Relaxed crystal structures

TeSO4 (Cc), relaxed in r2SCAN:
{"group": "Cc", "cell": {"a": 7.761, "b": 12.311, "c": 4.414, "beta": 120.8}, "sites": [["Te", "4a", 0, 0.1126, 0], ["S", "4a", 0.0228, 0.3736, 0.2621], ["O", "4a", -0.0015, 0.2534, 0.3208], ["O", "4a", 0.2083, 0.368, 0.1815], ["O", "4a", 0.3569, 0.0963, 0.401], ["O", "4a", 0.4788, 0.451, 0.8715]]}

CoTe7S7O29(SO3) (P1), relaxed in r2SCAN:
{"group": "P1", "cell": {"a": 7.953, "b": 9.724, "c": 9.543, "alpha": 80.02, "beta": 83.98, "gamma": 83.81}, "sites": [["Co", "1a", 0.716, 0.8504, 0.6525], ["Te", "1a", 0.119, 0.0297, 0.2354], ["Te", "1a", -0.0139, 0.1119, 0.8842], ["Te", "1a", 0.3762, 0.2659, 0.4907], ["Te", "1a", 0.2574, 0.3661, 0.1399], ["Te", "1a", 0.6207, 0.5204, 0.7398], ["Te", "1a", 0.5025, 0.6067, 0.4017], ["Te", "1a", 0.8617, 0.7663, 0.9856], ["S", "1a", 0.6832, 0.0738, 0.3387], ["S", "1a", 0.0253, 0.7244, 0.472], ["S", "1a", 0.9174, 0.3228, 0.5745], ["S", "1a", 0.3266, 0.9504, 0.6929], ["S", "1a", 0.1716, 0.5694, 0.824], ["S", "1a", 0.5535, 0.1913, 0.9493], ["S", "1a", 0.4272, 0.8231, 0.0778], ["S", "1a", 0.8017, 0.451, 0.2067], ["O", "1a", 0.6828, 0.9413, 0.4456], ["O", "1a", 0.0126, 0.7969, 0.3234], ["O", "1a", 0.6129, 0.1951, 0.4322], ["O", "1a", 0.9609, 0.8175, 0.5798], ["O", "1a", 0.1957, 0.6585, 0.5001], ["O", "1a", 0.8655, 0.1169, 0.3084], ["O", "1a", 0.0273, 0.982, 0.0775], ["O", "1a", 0.6501, 0.6869, 0.5995], ["O", "1a", 0.9057, 0.1773, 0.6671], ["O", "1a", 0.31, 0.0397, 0.5463], ["O", "1a", 0.8553, 0.4274, 0.6866], ["O", "1a", 0.2427, 0.0447, 0.801], ["O", "1a", 0.5176, 0.9487, 0.7202], ["O", "1a", 0.1024, 0.3495, 0.5522], ["O", "1a", 0.2893, 0.2269, 0.3239], ["O", "1a", 0.9006, 0.9492, 0.8472], ["O", "1a", 0.1768, 0.4251, 0.9205], ["O", "1a", 0.5368, 0.2783, 0.8061], ["O", "1a", 0.1023, 0.675, 0.9302], ["O", "1a", 0.4886, 0.3005, 0.06], ["O", "1a", 0.7442, 0.1808, 0.9783], ["O", "1a", 0.3542, 0.6081, 0.7946], ["O", "1a", 0.5333, 0.4644, 0.5786], ["O", "1a", 0.157, 0.2058, 0.1029], ["O", "1a", 0.4202, 0.6799, 0.1698], ["O", "1a", 0.7811, 0.5418, 0.0635], ["O", "1a", 0.351, 0.9292, 0.1849], ["O", "1a", 0.7331, 0.5643, 0.3196], ["O", "1a", 0.9858, 0.4381, 0.2349], ["O", "1a", 0.6122, 0.8582, 0.066], ["O", "1a", 0.7649, 0.7265, 0.8298], ["O", "1a", 0.4111, 0.4488, 0.3528]]}

WTe7S8O32 (P1), relaxed in r2SCAN:
{"group": "P1", "cell": {"a": 7.487, "b": 9.961, "c": 10.577, "alpha": 75.99, "beta": 81.44, "gamma": 83.5}, "sites": [["W", "1a", 0.7228, 0.8162, 0.6798], ["Te", "1a", 0.1269, 0.0285, 0.2498], ["Te", "1a", -0.0881, 0.0674, 0.8284], ["Te", "1a", 0.375, 0.2657, 0.4727], ["Te", "1a", 0.2682, 0.3645, 0.1419], ["Te", "1a", 0.5639, 0.5034, 0.7201], ["Te", "1a", 0.5076, 0.6091, 0.3822], ["Te", "1a", 0.949, 0.823, 1.0762], ["S", "1a", 0.7154, 0.0551, 0.3598], ["S", "1a", 0.0335, 0.7063, 0.4627], ["S", "1a", 0.9374, 0.3432, 0.5718], ["S", "1a", 0.2947, 0.9311, 0.6751], ["S", "1a", 0.1535, 0.5829, 0.8643], ["S", "1a", 0.4715, 0.1933, 0.9035], ["S", "1a", 0.5193, 0.8177, 0.083], ["S", "1a", 0.8405, 0.4807, 0.18], ["O", "1a", 0.698, 0.9893, 0.5033], ["O", "1a", -0.0183, 0.8246, 0.35], ["O", "1a", 0.6017, 0.1944, 0.3414], ["O", "1a", 0.9626, 0.7676, 0.5883], ["O", "1a", 0.2378, 0.7072, 0.458], ["O", "1a", 0.9125, 0.1187, 0.3348], ["O", "1a", -0.0021, 1.0032, 0.1158], ["O", "1a", 0.6138, 0.7044, 0.6009], ["O", "1a", 0.8861, 0.1938, 0.6357], ["O", "1a", 0.3037, 0.0323, 0.5432], ["O", "1a", 0.862, 0.4279, 0.6729], ["O", "1a", 0.1939, 0.0147, 0.7744], ["O", "1a", 0.4891, 0.9172, 0.7225], ["O", "1a", 0.1454, 0.3361, 0.583], ["O", "1a", 0.2453, 0.2436, 0.3411], ["O", "1a", 0.8543, 0.9423, 0.7386], ["O", "1a", 0.1707, 0.4341, 0.9594], ["O", "1a", 0.4976, 0.2951, 0.7651], ["O", "1a", 0.2282, 0.6779, 0.9278], ["O", "1a", 0.5144, 0.274, -0.0019], ["O", "1a", 0.6344, 0.0819, 0.8933], ["O", "1a", 0.2946, 0.5628, 0.7403], ["O", "1a", 0.5362, 0.4714, 0.5546], ["O", "1a", 0.16, 0.2085, 0.125], ["O", "1a", 0.4589, 0.6812, 0.1748], ["O", "1a", 0.8362, 0.6055, 0.0697], ["O", "1a", 0.3815, 0.9295, 0.1121], ["O", "1a", 0.7569, 0.5274, 0.3101], ["O", "1a", 1.0443, 0.462, 0.2162], ["O", "1a", 0.6915, 0.8447, 0.1566], ["O", "1a", 0.7225, 0.6947, 0.8241], ["O", "1a", 0.3918, 0.4603, 0.3548]]}

RuTe8S7O32 (P1), relaxed in r2SCAN:
{"group": "P1", "cell": {"a": 8.366, "b": 9.616, "c": 9.479, "alpha": 82.05, "beta": 83.36, "gamma": 84.45}, "sites": [["Te", "1a", 0.7512, 0.8659, 0.6407], ["Te", "1a", 0.1335, 0.0354, 0.2213], ["Te", "1a", 0.0062, 0.1221, 0.8824], ["Te", "1a", 0.3611, 0.2995, 0.4777], ["Te", "1a", 0.2452, 0.3846, 0.1266], ["Te", "1a", 0.6118, 0.5208, 0.7355], ["Te", "1a", 0.4985, 0.6362, 0.3844], ["Te", "1a", 0.8808, 0.7781, 0.9858], ["Ru", "1a", 0.7048, 0.0912, 0.341], ["S", "1a", 0.0499, 0.7222, 0.4338], ["S", "1a", 0.9123, 0.3297, 0.5734], ["S", "1a", 0.2991, 0.9771, 0.6756], ["S", "1a", 0.168, 0.5846, 0.8143], ["S", "1a", 0.5336, 0.2191, 0.9324], ["S", "1a", 0.4406, 0.8443, 0.0725], ["S", "1a", 0.7903, 0.4677, 0.1904], ["O", "1a", 0.6752, 0.9184, 0.4222], ["O", "1a", 0.0393, 0.8186, 0.2926], ["O", "1a", 0.5845, 0.2335, 0.4234], ["O", "1a", 0.9717, 0.8295, 0.553], ["O", "1a", 0.2202, 0.7104, 0.4691], ["O", "1a", 0.8723, 0.1159, 0.2148], ["O", "1a", 0.0851, 0.9788, 0.0479], ["O", "1a", 0.6661, 0.7009, 0.6027], ["O", "1a", 0.919, 0.1861, 0.6666], ["O", "1a", 0.3069, 0.0699, 0.5309], ["O", "1a", 0.8324, 0.4348, 0.6903], ["O", "1a", 0.2203, 0.0983, 0.782], ["O", "1a", 0.464, 0.9528, 0.7219], ["O", "1a", 0.0783, 0.3782, 0.5477], ["O", "1a", 0.2825, 0.2539, 0.3107], ["O", "1a", 0.9215, 0.957, 0.8434], ["O", "1a", 0.1643, 0.4407, 0.9061], ["O", "1a", 0.5211, 0.3098, 0.7863], ["O", "1a", 0.099, 0.6907, 0.9345], ["O", "1a", 0.465, 0.3414, 0.042], ["O", "1a", 0.7041, 0.2022, 0.9606], ["O", "1a", 0.3391, 0.6224, 0.7898], ["O", "1a", 0.5308, 0.4905, 0.5643], ["O", "1a", 0.1711, 0.2156, 0.0847], ["O", "1a", 0.432, 0.6999, 0.1652], ["O", "1a", 0.7934, 0.5638, 0.0477], ["O", "1a", 0.3635, 0.9511, 0.1865], ["O", "1a", 0.7195, 0.5813, 0.3041], ["O", "1a", 0.9584, 0.438, 0.2295], ["O", "1a", 0.6131, 0.8801, 0.0566], ["O", "1a", 0.7933, 0.7348, 0.8225], ["O", "1a", 0.4, 0.4787, 0.3413]]}

CoTe7S7O29(SO3) (P1), relaxed in r2SCANh:
{"group": "P1", "cell": {"a": 7.938, "b": 9.724, "c": 9.543, "alpha": 79.61, "beta": 83.64, "gamma": 83.41}, "sites": [["Co", "1a", 0.7149, 0.8498, 0.6518], ["Te", "1a", 0.1179, 0.03, 0.2347], ["Te", "1a", -0.014, 0.1126, 0.8839], ["Te", "1a", 0.3749, 0.2654, 0.49], ["Te", "1a", 0.2562, 0.3659, 0.1395], ["Te", "1a", 0.6189, 0.5199, 0.7381], ["Te", "1a", 0.502, 0.6057, 0.3988], ["Te", "1a", 0.862, 0.7672, 0.9847], ["S", "1a", 0.683, 0.0734, 0.3378], ["S", "1a", 0.0262, 0.7245, 0.4725], ["S", "1a", 0.9175, 0.3221, 0.5735], ["S", "1a", 0.3279, 0.9514, 0.6926], ["S", "1a", 0.1707, 0.5677, 0.8228], ["S", "1a", 0.553, 0.1912, 0.9477], ["S", "1a", 0.4287, 0.8233, 0.0769], ["S", "1a", 0.8025, 0.4506, 0.2046], ["O", "1a", 0.6829, 0.9415, 0.4455], ["O", "1a", 0.0121, 0.7961, 0.3244], ["O", "1a", 0.6115, 0.1941, 0.4292], ["O", "1a", 0.9604, 0.8173, 0.5794], ["O", "1a", 0.197, 0.6601, 0.5001], ["O", "1a", 0.8656, 0.1155, 0.3074], ["O", "1a", 0.0273, 0.9839, 0.0778], ["O", "1a", 0.649, 0.6878, 0.6014], ["O", "1a", 0.9073, 0.1774, 0.6678], ["O", "1a", 0.3107, 0.0421, 0.5464], ["O", "1a", 0.8542, 0.4269, 0.6829], ["O", "1a", 0.2421, 0.0444, 0.8003], ["O", "1a", 0.5185, 0.9518, 0.7187], ["O", "1a", 0.1024, 0.3484, 0.5502], ["O", "1a", 0.2894, 0.2286, 0.3239], ["O", "1a", 0.9027, 0.9501, 0.8487], ["O", "1a", 0.176, 0.4248, 0.9215], ["O", "1a", 0.5363, 0.2794, 0.8051], ["O", "1a", 0.1018, 0.6746, 0.9257], ["O", "1a", 0.4865, 0.2977, 0.0584], ["O", "1a", 0.7436, 0.1805, 0.9755], ["O", "1a", 0.3537, 0.6046, 0.792], ["O", "1a", 0.535, 0.466, 0.5769], ["O", "1a", 0.1569, 0.2061, 0.1048], ["O", "1a", 0.4217, 0.68, 0.1691], ["O", "1a", 0.7839, 0.5426, 0.062], ["O", "1a", 0.35, 0.9284, 0.1819], ["O", "1a", 0.7325, 0.5616, 0.3167], ["O", "1a", 0.9865, 0.4365, 0.2331], ["O", "1a", 0.6137, 0.857, 0.0667], ["O", "1a", 0.7642, 0.7297, 0.8306], ["O", "1a", 0.4107, 0.4493, 0.353]]}

FeTe8S7O32 (P1), relaxed in r2SCAN:
{"group": "P1", "cell": {"a": 8.362, "b": 9.556, "c": 9.384, "alpha": 80.13, "beta": 84.42, "gamma": 84.02}, "sites": [["Te", "1a", 0.7512, 0.8659, 0.6407], ["Te", "1a", 0.1226, 0.0177, 0.2593], ["Te", "1a", 0.0017, 0.1114, 0.9087], ["Te", "1a", 0.3672, 0.2608, 0.5037], ["Te", "1a", 0.2253, 0.3748, 0.1547], ["Te", "1a", 0.6364, 0.517, 0.758], ["Te", "1a", 0.4991, 0.6096, 0.4045], ["Te", "1a", 0.8742, 0.7624, 1.0029], ["Fe", "1a", 0.6982, 0.072, 0.3146], ["S", "1a", 0.0528, 0.704, 0.4639], ["S", "1a", 0.9359, 0.3357, 0.5944], ["S", "1a", 0.2912, 0.9529, 0.7153], ["S", "1a", 0.1756, 0.5761, 0.8344], ["S", "1a", 0.5383, 0.1907, 1.0118], ["S", "1a", 0.4425, 0.8206, 0.092], ["S", "1a", 0.7944, 0.4464, 0.2153], ["O", "1a", 0.6918, 0.9088, 0.4291], ["O", "1a", 0.0352, 0.7983, 0.3171], ["O", "1a", 0.5631, 0.1825, 0.4158], ["O", "1a", 0.9762, 0.8158, 0.5769], ["O", "1a", 0.2248, 0.6955, 0.4957], ["O", "1a", 0.9041, 0.0967, 0.3109], ["O", "1a", 0.0606, 0.9698, 0.0837], ["O", "1a", 0.663, 0.695, 0.6165], ["O", "1a", 0.9263, 0.1864, 0.6814], ["O", "1a", 0.2741, 0.0419, 0.5659], ["O", "1a", 0.8584, 0.439, 0.7152], ["O", "1a", 0.2176, 0.0786, 0.8218], ["O", "1a", 0.4628, 0.9419, 0.7456], ["O", "1a", 0.1063, 0.3719, 0.5868], ["O", "1a", 0.2494, 0.24, 0.3471], ["O", "1a", 0.9079, 0.9518, 0.8664], ["O", "1a", 0.1632, 0.4268, 0.928], ["O", "1a", 0.6238, 0.2587, 0.8746], ["O", "1a", 0.0986, 0.6776, 0.952], ["O", "1a", 0.4575, 0.3233, 0.0842], ["O", "1a", 0.6764, 0.137, 1.1157], ["O", "1a", 0.3479, 0.6068, 0.8227], ["O", "1a", 0.5502, 0.46, 0.6013], ["O", "1a", 0.1538, 0.2043, 0.114], ["O", "1a", 0.4381, 0.6687, 0.1872], ["O", "1a", 0.7841, 0.5394, 0.0677], ["O", "1a", 0.378, 0.9222, 0.1995], ["O", "1a", 0.7219, 0.555, 0.3279], ["O", "1a", 0.9682, 0.4341, 0.2502], ["O", "1a", 0.6207, 0.8483, 0.0697], ["O", "1a", 0.7921, 0.7236, 0.8348], ["O", "1a", 0.4016, 0.4498, 0.3728]]}

MnTe8S6O29(SO3) (P1), relaxed in r2SCAN:
{"group": "P1", "cell": {"a": 8.401, "b": 9.521, "c": 9.384, "alpha": 81.15, "beta": 84.03, "gamma": 86}, "sites": [["Te", "1a", 0.7512, 0.8659, 0.6407], ["Te", "1a", 0.0901, 0.0199, 0.2723], ["Te", "1a", 0.024, 0.1123, 0.9117], ["Te", "1a", 0.4018, 0.2523, 0.4976], ["Te", "1a", 0.2255, 0.3778, 0.1676], ["Te", "1a", 0.6604, 0.5028, 0.7889], ["Te", "1a", 0.5353, 0.5978, 0.4532], ["Te", "1a", 0.9155, 0.7605, 1.0034], ["Mn", "1a", 0.6645, 0.0309, 0.2985], ["S", "1a", 0.055, 0.7076, 0.4692], ["S", "1a", 0.9555, 0.336, 0.6129], ["S", "1a", 0.2966, 0.9496, 0.7133], ["S", "1a", 0.1871, 0.5665, 0.8296], ["S", "1a", 0.5375, 0.2026, 1.0168], ["S", "1a", 0.5113, 0.8682, 0.1524], ["S", "1a", 0.8074, 0.4448, 0.2461], ["O", "1a", 0.6776, 0.887, 0.4495], ["O", "1a", 0.0299, 0.7973, 0.3204], ["O", "1a", 0.5886, 0.1657, 0.4146], ["O", "1a", 0.9763, 0.8262, 0.5768], ["O", "1a", 0.2247, 0.7087, 0.4934], ["O", "1a", 0.8764, 0.0806, 0.3063], ["O", "1a", 0.0831, 0.9666, 0.0851], ["O", "1a", 0.6849, 0.6778, 0.6371], ["O", "1a", 0.9409, 0.1842, 0.6935], ["O", "1a", 0.2869, 0.0372, 0.5656], ["O", "1a", 0.8786, 0.4329, 0.7459], ["O", "1a", 0.2352, 0.0826, 0.8222], ["O", "1a", 0.4655, 0.9306, 0.7463], ["O", "1a", 0.1244, 0.3722, 0.6042], ["O", "1a", 0.2679, 0.2431, 0.3493], ["O", "1a", 0.9328, 0.947, 0.8695], ["O", "1a", 0.1637, 0.4291, 0.9364], ["O", "1a", 0.6197, 0.2669, 0.8725], ["O", "1a", 0.1304, 0.6859, 0.9426], ["O", "1a", 0.4494, 0.3396, 0.075], ["O", "1a", 0.673, 0.1703, 1.1169], ["O", "1a", 0.3601, 0.592, 0.8013], ["O", "1a", 0.5851, 0.4439, 0.6206], ["O", "1a", 0.1388, 0.2117, 0.1294], ["O", "1a", 0.4755, 0.7202, 0.2208], ["O", "1a", 0.8068, 0.5279, 0.0969], ["O", "1a", 0.4552, 0.9732, 0.2657], ["O", "1a", 0.7467, 0.5694, 0.3534], ["O", "1a", 0.9796, 0.4278, 0.2829], ["O", "1a", 0.6956, 0.8867, 0.1652], ["O", "1a", 0.8, 0.7188, 0.8575], ["O", "1a", 0.4446, 0.4472, 0.3819]]}

CrTe7S7O29(SO3) (P1), relaxed in r2SCAN:
{"group": "P1", "cell": {"a": 7.881, "b": 9.681, "c": 9.584, "alpha": 80.73, "beta": 84.69, "gamma": 84.51}, "sites": [["Cr", "1a", 0.7524, 0.8594, 0.6752], ["Te", "1a", 0.1073, 0.03, 0.2262], ["Te", "1a", -0.0235, 0.1094, 0.8712], ["Te", "1a", 0.3818, 0.2615, 0.4887], ["Te", "1a", 0.2639, 0.3618, 0.1397], ["Te", "1a", 0.6228, 0.5432, 0.7296], ["Te", "1a", 0.4893, 0.6146, 0.3899], ["Te", "1a", 0.8616, 0.7546, 0.998], ["S", "1a", 0.6981, 0.0652, 0.3647], ["S", "1a", 0.0239, 0.7079, 0.479], ["S", "1a", 0.9181, 0.3283, 0.5747], ["S", "1a", 0.3524, 0.9502, 0.6894], ["S", "1a", 0.1763, 0.5678, 0.8267], ["S", "1a", 0.5492, 0.1918, 0.9385], ["S", "1a", 0.4247, 0.8242, 0.0769], ["S", "1a", 0.8039, 0.4578, 0.2119], ["O", "1a", 0.7752, 0.9931, 0.4977], ["O", "1a", -0.0037, 0.7959, 0.3407], ["O", "1a", 0.6179, 0.2123, 0.4074], ["O", "1a", 0.9831, 0.7856, 0.6039], ["O", "1a", 0.1995, 0.6402, 0.488], ["O", "1a", 0.8496, 0.1234, 0.2677], ["O", "1a", 0.0258, 0.9759, 0.0666], ["O", "1a", 0.6515, 0.7167, 0.6038], ["O", "1a", 0.8753, 0.1897, 0.6711], ["O", "1a", 0.3515, 0.0391, 0.5374], ["O", "1a", 0.8612, 0.446, 0.6711], ["O", "1a", 0.243, 0.0445, 0.7839], ["O", "1a", 0.5333, 0.9575, 0.7352], ["O", "1a", 0.1096, 0.3303, 0.5722], ["O", "1a", 0.2824, 0.2257, 0.3249], ["O", "1a", 0.8885, 0.9449, 0.8334], ["O", "1a", 0.1828, 0.4232, 0.919], ["O", "1a", 0.5276, 0.2884, 0.8049], ["O", "1a", 0.0994, 0.6707, 0.9353], ["O", "1a", 0.4913, 0.2889, 0.0644], ["O", "1a", 0.7441, 0.1794, 0.9665], ["O", "1a", 0.3579, 0.6139, 0.8052], ["O", "1a", 0.5311, 0.4859, 0.5713], ["O", "1a", 0.1504, 0.2059, 0.1004], ["O", "1a", 0.4047, 0.6795, 0.1647], ["O", "1a", 0.7833, 0.5466, 0.0647], ["O", "1a", 0.3468, 0.9299, 0.1817], ["O", "1a", 0.7293, 0.5727, 0.3149], ["O", "1a", 0.9887, 0.4502, 0.2388], ["O", "1a", 0.6141, 0.849, 0.0798], ["O", "1a", 0.7582, 0.7196, 0.8413], ["O", "1a", 0.412, 0.4498, 0.3456]]}

MoTe7S8O32 (P1), relaxed in r2SCAN:
{"group": "P1", "cell": {"a": 7.869, "b": 9.741, "c": 9.539, "alpha": 80.01, "beta": 84.73, "gamma": 83.98}, "sites": [["Mo", "1a", 0.7476, 0.8546, 0.6702], ["Te", "1a", 0.1071, 0.0247, 0.2326], ["Te", "1a", -0.027, 0.1102, 0.8766], ["Te", "1a", 0.3669, 0.2662, 0.4925], ["Te", "1a", 0.2454, 0.3621, 0.1395], ["Te", "1a", 0.6128, 0.5239, 0.7369], ["Te", "1a", 0.4767, 0.6167, 0.394], ["Te", "1a", 0.8645, 0.7567, 1.0069], ["S", "1a", 0.692, 0.075, 0.3374], ["S", "1a", 0.0414, 0.7146, 0.4585], ["S", "1a", 0.9273, 0.3153, 0.5643], ["S", "1a", 0.3385, 0.9439, 0.688], ["S", "1a", 0.183, 0.5701, 0.8222], ["S", "1a", 0.55, 0.1893, 0.9394], ["S", "1a", 0.4343, 0.8133, 0.0664], ["S", "1a", 0.8116, 0.4485, 0.2052], ["O", "1a", 0.6962, 0.9566, 0.4612], ["O", "1a", 0.0059, 0.8066, 0.317], ["O", "1a", 0.6121, 0.2076, 0.3981], ["O", "1a", 0.9802, 0.8102, 0.5755], ["O", "1a", 0.2382, 0.7123, 0.4698], ["O", "1a", 0.8815, 0.1191, 0.3117], ["O", "1a", 0.0024, 0.9857, 0.0742], ["O", "1a", 0.641, 0.7006, 0.6111], ["O", "1a", 0.8889, 0.1746, 0.6571], ["O", "1a", 0.3194, 0.0408, 0.5441], ["O", "1a", 0.8517, 0.4283, 0.6534], ["O", "1a", 0.2397, 0.0197, 0.8004], ["O", "1a", 0.5304, 0.9604, 0.723], ["O", "1a", 0.121, 0.3254, 0.5823], ["O", "1a", 0.2675, 0.2313, 0.3283], ["O", "1a", 0.8774, 0.9482, 0.8429], ["O", "1a", 0.1583, 0.4285, 0.9134], ["O", "1a", 0.5179, 0.2854, 0.8029], ["O", "1a", 0.1051, 0.6798, 0.9165], ["O", "1a", 0.483, 0.2738, 0.0627], ["O", "1a", 0.7493, 0.1962, 0.9596], ["O", "1a", 0.3755, 0.5935, 0.8313], ["O", "1a", 0.5005, 0.4848, 0.5817], ["O", "1a", 0.1368, 0.2083, 0.1009], ["O", "1a", 0.4016, 0.6758, 0.1639], ["O", "1a", 0.7871, 0.5494, 0.0626], ["O", "1a", 0.3517, 0.9302, 0.1461], ["O", "1a", 0.7286, 0.5334, 0.321], ["O", "1a", 1.0029, 0.452, 0.229], ["O", "1a", 0.6287, 0.8323, 0.0871], ["O", "1a", 0.7643, 0.722, 0.8423], ["O", "1a", 0.3754, 0.4591, 0.3584]]}

MoTe7S8O32 (P1), no spin, relaxed in r2SCAN:
{"group": "P1", "cell": {"a": 7.497, "b": 9.957, "c": 10.605, "alpha": 75.9, "beta": 81.38, "gamma": 83.36}, "sites": [["Mo", "1a", 0.7231, 0.8122, 0.6816], ["Te", "1a", 0.126, 0.0284, 0.2505], ["Te", "1a", -0.0847, 0.0653, 0.827], ["Te", "1a", 0.375, 0.2669, 0.4716], ["Te", "1a", 0.266, 0.3651, 0.1421], ["Te", "1a", 0.5615, 0.499, 0.7206], ["Te", "1a", 0.5047, 0.611, 0.3817], ["Te", "1a", 0.9504, 0.8217, 1.0779], ["S", "1a", 0.7148, 0.058, 0.3622], ["S", "1a", 0.0328, 0.7064, 0.4634], ["S", "1a", 0.9343, 0.3412, 0.5717], ["S", "1a", 0.2984, 0.9309, 0.6743], ["S", "1a", 0.1527, 0.5826, 0.8647], ["S", "1a", 0.4729, 0.1928, 0.904], ["S", "1a", 0.5212, 0.8201, 0.0843], ["S", "1a", 0.8383, 0.4812, 0.18], ["O", "1a", 0.7012, 0.9931, 0.5046], ["O", "1a", -0.02, 0.8254, 0.3517], ["O", "1a", 0.6032, 0.1999, 0.3442], ["O", "1a", 0.9653, 0.7651, 0.5893], ["O", "1a", 0.2384, 0.7072, 0.4564], ["O", "1a", 0.9122, 0.1218, 0.3323], ["O", "1a", -0.0007, 1.0024, 0.1163], ["O", "1a", 0.6152, 0.7065, 0.6007], ["O", "1a", 0.8877, 0.1903, 0.6357], ["O", "1a", 0.3071, 0.032, 0.5424], ["O", "1a", 0.8561, 0.4243, 0.6739], ["O", "1a", 0.1951, 0.0152, 0.7729], ["O", "1a", 0.49, 0.917, 0.7233], ["O", "1a", 0.1407, 0.3384, 0.5809], ["O", "1a", 0.2463, 0.2439, 0.3404], ["O", "1a", 0.8561, 0.9375, 0.7427], ["O", "1a", 0.167, 0.4338, 0.9602], ["O", "1a", 0.4971, 0.2949, 0.7639], ["O", "1a", 0.2301, 0.6765, 0.9276], ["O", "1a", 0.5153, 0.2765, -0.0045], ["O", "1a", 0.6352, 0.0827, 0.8929], ["O", "1a", 0.2924, 0.5601, 0.7412], ["O", "1a", 0.5334, 0.4725, 0.5542], ["O", "1a", 0.1622, 0.2076, 0.1249], ["O", "1a", 0.4579, 0.6838, 0.1755], ["O", "1a", 0.8359, 0.6065, 0.0697], ["O", "1a", 0.3849, 0.9329, 0.1131], ["O", "1a", 0.7549, 0.5278, 0.3091], ["O", "1a", 1.0422, 0.461, 0.2167], ["O", "1a", 0.6928, 0.8447, 0.1583], ["O", "1a", 0.722, 0.6917, 0.8234], ["O", "1a", 0.3907, 0.4617, 0.3542]]}

VTe7S8O32 (P1), relaxed in r2SCAN:
{"group": "P1", "cell": {"a": 7.879, "b": 9.746, "c": 9.545, "alpha": 79.33, "beta": 84.32, "gamma": 83.53}, "sites": [["V", "1a", 0.7316, 0.8426, 0.6485], ["Te", "1a", 0.1072, 0.0209, 0.2403], ["Te", "1a", -0.0196, 0.1145, 0.8858], ["Te", "1a", 0.3673, 0.2649, 0.4922], ["Te", "1a", 0.2348, 0.3649, 0.1406], ["Te", "1a", 0.6147, 0.5149, 0.7416], ["Te", "1a", 0.4856, 0.6135, 0.3909], ["Te", "1a", 0.8631, 0.7687, 0.9864], ["S", "1a", 0.6893, 0.0682, 0.3301], ["S", "1a", 0.0399, 0.717, 0.458], ["S", "1a", 0.9325, 0.3189, 0.5676], ["S", "1a", 0.3412, 0.9455, 0.6901], ["S", "1a", 0.1831, 0.5688, 0.8152], ["S", "1a", 0.5585, 0.1902, 0.9424], ["S", "1a", 0.4356, 0.8161, 0.0641], ["S", "1a", 0.8069, 0.4497, 0.1978], ["O", "1a", 0.678, 0.9408, 0.4444], ["O", "1a", 0.0098, 0.8096, 0.3131], ["O", "1a", 0.6073, 0.1972, 0.3961], ["O", "1a", 0.958, 0.8129, 0.5707], ["O", "1a", 0.2302, 0.7159, 0.4763], ["O", "1a", 0.881, 0.107, 0.3235], ["O", "1a", 0.0043, 0.9871, 0.0793], ["O", "1a", 0.6383, 0.6995, 0.6078], ["O", "1a", 0.8944, 0.1802, 0.6632], ["O", "1a", 0.3127, 0.0416, 0.5461], ["O", "1a", 0.8567, 0.4343, 0.6546], ["O", "1a", 0.2578, 0.0249, 0.8042], ["O", "1a", 0.541, 0.9536, 0.7076], ["O", "1a", 0.1258, 0.3307, 0.5847], ["O", "1a", 0.2595, 0.2355, 0.3314], ["O", "1a", 0.8865, 0.9549, 0.8479], ["O", "1a", 0.1507, 0.4312, 0.9145], ["O", "1a", 0.5289, 0.2877, 0.803], ["O", "1a", 0.1069, 0.6865, 0.8976], ["O", "1a", 0.4816, 0.2695, 0.0628], ["O", "1a", 0.7569, 0.2026, 0.9642], ["O", "1a", 0.3771, 0.5861, 0.8284], ["O", "1a", 0.5125, 0.48, 0.5801], ["O", "1a", 0.1296, 0.2103, 0.1056], ["O", "1a", 0.4124, 0.6758, 0.1627], ["O", "1a", 0.779, 0.5456, 0.0569], ["O", "1a", 0.3517, 0.9297, 0.1472], ["O", "1a", 0.7268, 0.5377, 0.3163], ["O", "1a", 0.9994, 0.457, 0.2223], ["O", "1a", 0.6289, 0.8407, 0.0762], ["O", "1a", 0.7621, 0.7311, 0.8285], ["O", "1a", 0.3787, 0.4592, 0.3582]]}
